Relaxed surfaces of Eu2BeSi3 (P63/mmc)

Miller indices refer to the conventional cell with roughly a = 4.0 Å, c = 17.4 Å. A slab's termination, or an adsorbate's site, needn't be the most stable one. Unless it was free, the lattice is the bulk crystal's, which may come from another functional.

A (10-14) slab (6 Be, 12 Eu and 18 Si atoms), relaxed in RPBE:
36
Lattice="4.025 0 0 0 22.5163 0 0 0 22.1839" pbc="T T F"
Si 2.012 6.386 7.796
Si 2.012 17.586 7.803
Be 0 0.594 8.194
Si 0 11.928 8.21
Eu 2.012 14.204 8.244
Eu 2.012 3.084 8.337
Eu 0 19.983 8.304
Eu 0 8.811 8.451
Si 0 16.624 8.641
Si 0 5.524 8.717
Si 2.012 22.44 8.714
Be 2.012 11.196 8.99
Si 0 4.077 10.61
Be 2.012 20.988 10.559
Si 2.012 9.63 10.737
Si 0 15.487 10.75
Eu 2.012 17.856 10.981
Eu 0 0.892 11.111
Eu 2.012 6.514 11.073
Eu 0 12.066 11.203
Si 2.012 14.435 11.434
Si 0 20.293 11.447
Si 2.012 3.329 11.575
Be 0 8.934 11.625
Be 0 18.726 13.194
Si 2.012 1.882 13.468
Si 0 7.482 13.471
Si 2.012 13.298 13.543
Eu 2.012 21.111 13.733
Eu 0 4.322 13.848
Eu 2.012 9.939 13.88
Eu 0 15.718 13.94
Be 2.012 6.813 13.991
Si 2.012 17.994 13.974
Si 0 1.02 14.388
Si 0 12.336 14.381

A (10-14) slab with H added as an adsorbate (12 Be, 24 Eu, 1 H and 36 Si atoms, net moment 0.7 μB), relaxed in RPBE with the first 40 atoms held:
73
Lattice="8.0499 0 0 0 22.5163 0 0 0 22.1839" pbc="T T F"
Si 2.012 6.386 6.546
Si 6.037 6.386 6.546
Si 2.012 17.586 6.553
Si 6.037 17.586 6.553
Be 0 0.594 6.944
Be 4.025 0.594 6.944
Si 0 11.928 6.96
Si 4.025 11.928 6.96
Eu 2.012 14.204 6.994
Eu 6.037 14.204 6.994
Eu 2.012 3.084 7.087
Eu 6.037 3.084 7.087
Eu 0 19.983 7.054
Eu 4.025 19.983 7.054
Eu 0 8.811 7.201
Eu 4.025 8.811 7.201
Si 0 16.624 7.391
Si 4.025 16.624 7.391
Si 0 5.524 7.467
Si 4.025 5.524 7.467
Si 2.012 22.44 7.464
Si 6.037 22.44 7.464
Be 2.012 11.196 7.74
Be 6.037 11.196 7.74
Be 2.012 20.988 9.309
Be 6.037 20.988 9.309
Si 0 4.077 9.36
Si 4.025 4.077 9.36
Si 2.012 9.63 9.487
Si 6.037 9.63 9.487
Si 0 15.487 9.5
Si 4.025 15.487 9.5
Eu 2.012 17.856 9.731
Eu 6.037 17.856 9.731
Eu 2.012 6.514 9.823
Eu 6.037 6.514 9.823
Eu 0 0.892 9.861
Eu 4.025 0.892 9.861
Eu 0 12.066 9.953
Eu 4.025 12.066 9.953
Si 2.013 14.431 10.183
Si 6.038 14.43 10.182
Si 0.001 20.291 10.196
Si 4.024 20.291 10.196
Si 2.013 3.325 10.348
Si 6.037 3.371 10.373
Be 0.004 8.921 10.381
Be 4.021 8.921 10.381
Be 0.001 18.721 11.943
Be 4.024 18.72 11.943
Si 6.038 1.847 12.205
Si 4.049 7.455 12.184
Si 8.026 7.455 12.184
Si 2.012 1.925 12.294
Si 2.012 13.299 12.305
Si 6.037 13.306 12.308
Eu 2.013 21.108 12.485
Eu 6.037 21.099 12.483
Eu 4.063 4.338 12.638
Eu 8.012 4.338 12.638
Eu 2.012 9.922 12.621
Eu 6.038 9.902 12.632
Be 2.013 6.839 12.703
Eu 0 15.712 12.688
Eu 4.023 15.712 12.688
Si 2.013 17.99 12.726
Si 6.038 17.989 12.724
Be 6.037 6.636 12.875
Si 0.001 0.982 13.135
Si 4.024 0.984 13.135
Si 4.027 12.313 13.116
Si 8.047 12.313 13.116
H 6.037 5.396 13.652

A (10-14) slab with OH added as an adsorbate (12 Be, 24 Eu, 1 H, 1 O and 36 Si atoms, net moment 0.6 μB), relaxed in RPBE with the first 40 atoms held:
74
Lattice="8.0499 0 0 0 22.5163 0 0 0 22.1839" pbc="T T F"
Si 2.012 6.386 6.546
Si 6.037 6.386 6.546
Si 2.012 17.586 6.553
Si 6.037 17.586 6.553
Be 0 0.594 6.944
Be 4.025 0.594 6.944
Si 0 11.928 6.96
Si 4.025 11.928 6.96
Eu 2.012 14.204 6.994
Eu 6.037 14.204 6.994
Eu 2.012 3.084 7.087
Eu 6.037 3.084 7.087
Eu 0 19.983 7.054
Eu 4.025 19.983 7.054
Eu 0 8.811 7.201
Eu 4.025 8.811 7.201
Si 0 16.624 7.391
Si 4.025 16.624 7.391
Si 0 5.524 7.467
Si 4.025 5.524 7.467
Si 2.012 22.44 7.464
Si 6.037 22.44 7.464
Be 2.012 11.196 7.74
Be 6.037 11.196 7.74
Be 2.012 20.988 9.309
Be 6.037 20.988 9.309
Si 0 4.077 9.36
Si 4.025 4.077 9.36
Si 2.012 9.63 9.487
Si 6.037 9.63 9.487
Si 0 15.487 9.5
Si 4.025 15.487 9.5
Eu 2.012 17.856 9.731
Eu 6.037 17.856 9.731
Eu 2.012 6.514 9.823
Eu 6.037 6.514 9.823
Eu 0 0.892 9.861
Eu 4.025 0.892 9.861
Eu 0 12.066 9.953
Eu 4.025 12.066 9.953
Si 2.012 14.43 10.181
Si 6.037 14.432 10.183
Si 4.027 20.29 10.196
Si 8.048 20.29 10.196
Si 6.038 3.318 10.341
Si 2.012 3.398 10.397
Be 4.03 8.923 10.373
Be 8.044 8.922 10.373
Be 4.026 18.72 11.942
Be 8.048 18.72 11.942
Si 2.013 1.762 12.12
Si 0.016 7.473 12.182
Si 4.009 7.474 12.183
Si 6.037 1.922 12.289
Si 2.013 13.307 12.304
Si 6.038 13.298 12.3
Eu 2.012 21.093 12.485
Eu 6.038 21.115 12.485
Eu 2.013 9.918 12.616
Eu 6.037 9.928 12.62
Eu 0.046 4.314 12.655
Eu 3.979 4.314 12.655
Be 6.037 6.856 12.717
Eu 4.027 15.714 12.688
Eu 8.049 15.713 12.688
Si 2.013 17.986 12.723
Si 6.037 17.992 12.727
Be 2.012 6.68 12.959
Si 0.002 12.321 13.12
Si 4.023 12.322 13.12
Si 0.003 1.013 13.154
Si 4.022 1.012 13.155
O 2.012 5.384 13.935
H 2.015 5.569 14.887

A (10-14) slab with C added as an adsorbate (12 Be, 1 C, 24 Eu and 36 Si atoms, net moment 0.5 μB), relaxed in RPBE with the first 40 atoms held:
73
Lattice="8.0499 0 0 0 22.5163 0 0 0 22.1839" pbc="T T F"
Si 2.012 6.386 6.546
Si 6.037 6.386 6.546
Si 2.012 17.586 6.553
Si 6.037 17.586 6.553
Be 0 0.594 6.944
Be 4.025 0.594 6.944
Si 0 11.928 6.96
Si 4.025 11.928 6.96
Eu 2.012 14.204 6.994
Eu 6.037 14.204 6.994
Eu 2.012 3.084 7.087
Eu 6.037 3.084 7.087
Eu 0 19.983 7.054
Eu 4.025 19.983 7.054
Eu 0 8.811 7.201
Eu 4.025 8.811 7.201
Si 0 16.624 7.391
Si 4.025 16.624 7.391
Si 0 5.524 7.467
Si 4.025 5.524 7.467
Si 2.012 22.44 7.464
Si 6.037 22.44 7.464
Be 2.012 11.196 7.74
Be 6.037 11.196 7.74
Be 2.012 20.988 9.309
Be 6.037 20.988 9.309
Si 0 4.077 9.36
Si 4.025 4.077 9.36
Si 2.012 9.63 9.487
Si 6.037 9.63 9.487
Si 0 15.487 9.5
Si 4.025 15.487 9.5
Eu 2.012 17.856 9.731
Eu 6.037 17.856 9.731
Eu 2.012 6.514 9.823
Eu 6.037 6.514 9.823
Eu 0 0.892 9.861
Eu 4.025 0.892 9.861
Eu 0 12.066 9.953
Eu 4.025 12.066 9.953
Si 8.018 20.33 10.123
Si 2.02 14.443 10.207
Si 6.045 14.428 10.185
Si 4.02 20.282 10.19
Si 2.011 3.331 10.345
Si 6.037 3.322 10.339
Be 0.003 8.936 10.381
Be 4.028 8.932 10.377
Be 7.886 18.859 11.815
Be 4.167 18.771 11.884
Si 2.005 1.861 12.226
Si 0.01 7.468 12.218
Si 4.035 7.467 12.217
Si 6.027 1.893 12.258
Si 6.125 13.268 12.315
Si 2.067 13.331 12.356
C 1.238 18.414 12.535
Eu 1.962 21.017 12.458
Eu 6.009 21.153 12.503
Eu -0.001 4.313 12.61
Eu 4.024 4.314 12.611
Eu 2.043 9.913 12.637
Eu 6.067 9.916 12.634
Be 2.021 6.79 12.741
Be 6.047 6.789 12.74
Eu 4.245 15.535 12.666
Eu 0.141 15.868 12.664
Si 6.032 17.987 12.771
Si 4.006 0.98 13.132
Si 8.047 0.992 13.139
Si 0.07 12.281 13.114
Si 4.081 12.272 13.085
Si 2.655 17.856 13.379

A (10-14) slab with C added as an adsorbate (12 Be, 1 C, 24 Eu and 36 Si atoms, net moment 0.8 μB), relaxed in RPBE with the first 40 atoms held:
73
Lattice="8.0499 0 0 0 22.5163 0 0 0 22.1839" pbc="T T F"
Si 2.012 6.386 6.546
Si 6.037 6.386 6.546
Si 2.012 17.586 6.553
Si 6.037 17.586 6.553
Be 0 0.594 6.944
Be 4.025 0.594 6.944
Si 0 11.928 6.96
Si 4.025 11.928 6.96
Eu 2.012 14.204 6.994
Eu 6.037 14.204 6.994
Eu 2.012 3.084 7.087
Eu 6.037 3.084 7.087
Eu 0 19.983 7.054
Eu 4.025 19.983 7.054
Eu 0 8.811 7.201
Eu 4.025 8.811 7.201
Si 0 16.624 7.391
Si 4.025 16.624 7.391
Si 0 5.524 7.467
Si 4.025 5.524 7.467
Si 2.012 22.44 7.464
Si 6.037 22.44 7.464
Be 2.012 11.196 7.74
Be 6.037 11.196 7.74
Be 2.012 20.988 9.309
Be 6.037 20.988 9.309
Si 0 4.077 9.36
Si 4.025 4.077 9.36
Si 2.012 9.63 9.487
Si 6.037 9.63 9.487
Si 0 15.487 9.5
Si 4.025 15.487 9.5
Eu 2.012 17.856 9.731
Eu 6.037 17.856 9.731
Eu 2.012 6.514 9.823
Eu 6.037 6.514 9.823
Eu 0 0.892 9.861
Eu 4.025 0.892 9.861
Eu 0 12.066 9.953
Eu 4.025 12.066 9.953
Be 0 9.026 10.23
Si 2.013 14.435 10.178
Si 6.037 14.435 10.178
Si 0 20.283 10.192
Si 4.025 20.286 10.195
Si 2.014 3.343 10.379
Si 6.036 3.343 10.378
Be 4.025 8.857 10.422
Be 0 18.7 11.933
Be 4.025 18.7 11.934
Si 0 7.807 11.967
Si 2.025 1.745 12.172
Si 6.025 1.745 12.172
Si 4.025 7.349 12.296
Si 2.005 13.286 12.278
Si 6.045 13.286 12.278
Eu 2.014 21.06 12.486
Eu 6.036 21.06 12.486
Eu 4.025 4.245 12.633
Eu 2.077 9.966 12.615
Eu 5.972 9.966 12.615
Eu 0 4.048 12.717
Eu 0 15.702 12.686
Eu 4.025 15.701 12.689
Si 2.012 17.965 12.719
Si 6.038 17.965 12.719
Be 1.705 6.685 12.937
Be 6.345 6.685 12.937
Si 0 0.924 13.135
Si 0 12.331 13.135
Si 4.025 0.978 13.184
C 0 6.432 13.24
Si 4.025 12.372 13.154

A (10-14) slab with C added as an adsorbate (12 Be, 1 C, 24 Eu and 36 Si atoms, net moment 0.3 μB), relaxed in RPBE with the first 40 atoms held:
73
Lattice="8.0499 0 0 0 22.5163 0 0 0 22.1839" pbc="T T F"
Si 2.012 6.386 6.546
Si 6.037 6.386 6.546
Si 2.012 17.586 6.553
Si 6.037 17.586 6.553
Be 0 0.594 6.944
Be 4.025 0.594 6.944
Si 0 11.928 6.96
Si 4.025 11.928 6.96
Eu 2.012 14.204 6.994
Eu 6.037 14.204 6.994
Eu 2.012 3.084 7.087
Eu 6.037 3.084 7.087
Eu 0 19.983 7.054
Eu 4.025 19.983 7.054
Eu 0 8.811 7.201
Eu 4.025 8.811 7.201
Si 0 16.624 7.391
Si 4.025 16.624 7.391
Si 0 5.524 7.467
Si 4.025 5.524 7.467
Si 2.012 22.44 7.464
Si 6.037 22.44 7.464
Be 2.012 11.196 7.74
Be 6.037 11.196 7.74
Be 2.012 20.988 9.309
Be 6.037 20.988 9.309
Si 0 4.077 9.36
Si 4.025 4.077 9.36
Si 2.012 9.63 9.487
Si 6.037 9.63 9.487
Si 0 15.487 9.5
Si 4.025 15.487 9.5
Eu 2.012 17.856 9.731
Eu 6.037 17.856 9.731
Eu 2.012 6.514 9.823
Eu 6.037 6.514 9.823
Eu 0 0.892 9.861
Eu 4.025 0.892 9.861
Eu 0 12.066 9.953
Eu 4.025 12.066 9.953
Si 7.972 20.31 10.114
Si 2.021 14.422 10.181
Si 6.049 14.428 10.189
Si 4.027 20.276 10.208
Si 2.011 3.343 10.35
Si 6.037 3.329 10.335
Be 0.003 8.928 10.374
Be 4.028 8.931 10.376
C 7.633 19.224 11.592
Be 4.144 18.739 11.994
Si 2.006 1.83 12.182
Si 6.024 1.89 12.233
Si 0.009 7.461 12.213
Si 4.035 7.462 12.213
Si 6.105 13.249 12.298
Si 2.082 13.257 12.3
Eu 1.959 21.02 12.436
Eu 6.024 21.205 12.462
Eu 0 4.302 12.612
Eu 4.021 4.309 12.612
Eu 2.041 9.906 12.629
Eu 6.069 9.904 12.63
Eu 4.192 15.599 12.618
Si 6.305 18.194 12.623
Be 2.022 6.787 12.738
Be 6.046 6.783 12.735
Eu 0.151 15.589 12.66
Be 0.433 18.498 12.833
Si 8.049 1.004 13.134
Si 0.064 12.282 13.124
Si 4.087 12.277 13.114
Si 2.439 17.856 13.107
Si 4.005 1.032 13.17

A (10-14) slab (12 Be, 24 Eu and 36 Si atoms), relaxed in RPBE with the first 40 atoms held:
72
Lattice="8.0499 0 0 0 22.5163 0 0 0 22.1839" pbc="T T F"
Si 2.012 6.386 6.546
Si 6.037 6.386 6.546
Si 2.012 17.586 6.553
Si 6.037 17.586 6.553
Be 0 0.594 6.944
Be 4.025 0.594 6.944
Si 0 11.928 6.96
Si 4.025 11.928 6.96
Eu 2.012 14.204 6.994
Eu 6.037 14.204 6.994
Eu 2.012 3.084 7.087
Eu 6.037 3.084 7.087
Eu 0 19.983 7.054
Eu 4.025 19.983 7.054
Eu 0 8.811 7.201
Eu 4.025 8.811 7.201
Si 0 16.624 7.391
Si 4.025 16.624 7.391
Si 0 5.524 7.467
Si 4.025 5.524 7.467
Si 2.012 22.44 7.464
Si 6.037 22.44 7.464
Be 2.012 11.196 7.74
Be 6.037 11.196 7.74
Be 2.012 20.988 9.309
Be 6.037 20.988 9.309
Si 0 4.077 9.36
Si 4.025 4.077 9.36
Si 2.012 9.63 9.487
Si 6.037 9.63 9.487
Si 0 15.487 9.5
Si 4.025 15.487 9.5
Eu 2.012 17.856 9.731
Eu 6.037 17.856 9.731
Eu 2.012 6.514 9.823
Eu 6.037 6.514 9.823
Eu 0 0.892 9.861
Eu 4.025 0.892 9.861
Eu 0 12.066 9.953
Eu 4.025 12.066 9.953
Si 2.012 14.437 10.181
Si 6.037 14.437 10.181
Si 0 20.293 10.196
Si 4.025 20.29 10.194
Si 6.037 3.35 10.35
Si 2.012 3.35 10.35
Be 0 8.932 10.374
Be 4.025 8.929 10.372
Be 0 18.728 11.944
Be 4.025 18.722 11.942
Si 2.01 1.843 12.185
Si 6.04 1.842 12.184
Si 0 7.48 12.218
Si 4.025 7.47 12.214
Si 2.011 13.299 12.29
Si 6.039 13.3 12.29
Eu 2.018 21.112 12.485
Eu 6.032 21.112 12.485
Eu 0 4.315 12.612
Eu 4.025 4.313 12.612
Eu 2.02 9.937 12.627
Eu 6.03 9.937 12.627
Be 2.013 6.811 12.741
Be 6.036 6.811 12.741
Eu 0 15.722 12.693
Eu 4.025 15.722 12.693
Si 2.011 17.994 12.723
Si 6.038 17.994 12.723
Si 0 12.333 13.124
Si 4.025 12.349 13.129
Si 0 1.036 13.168
Si 4.025 1.052 13.162
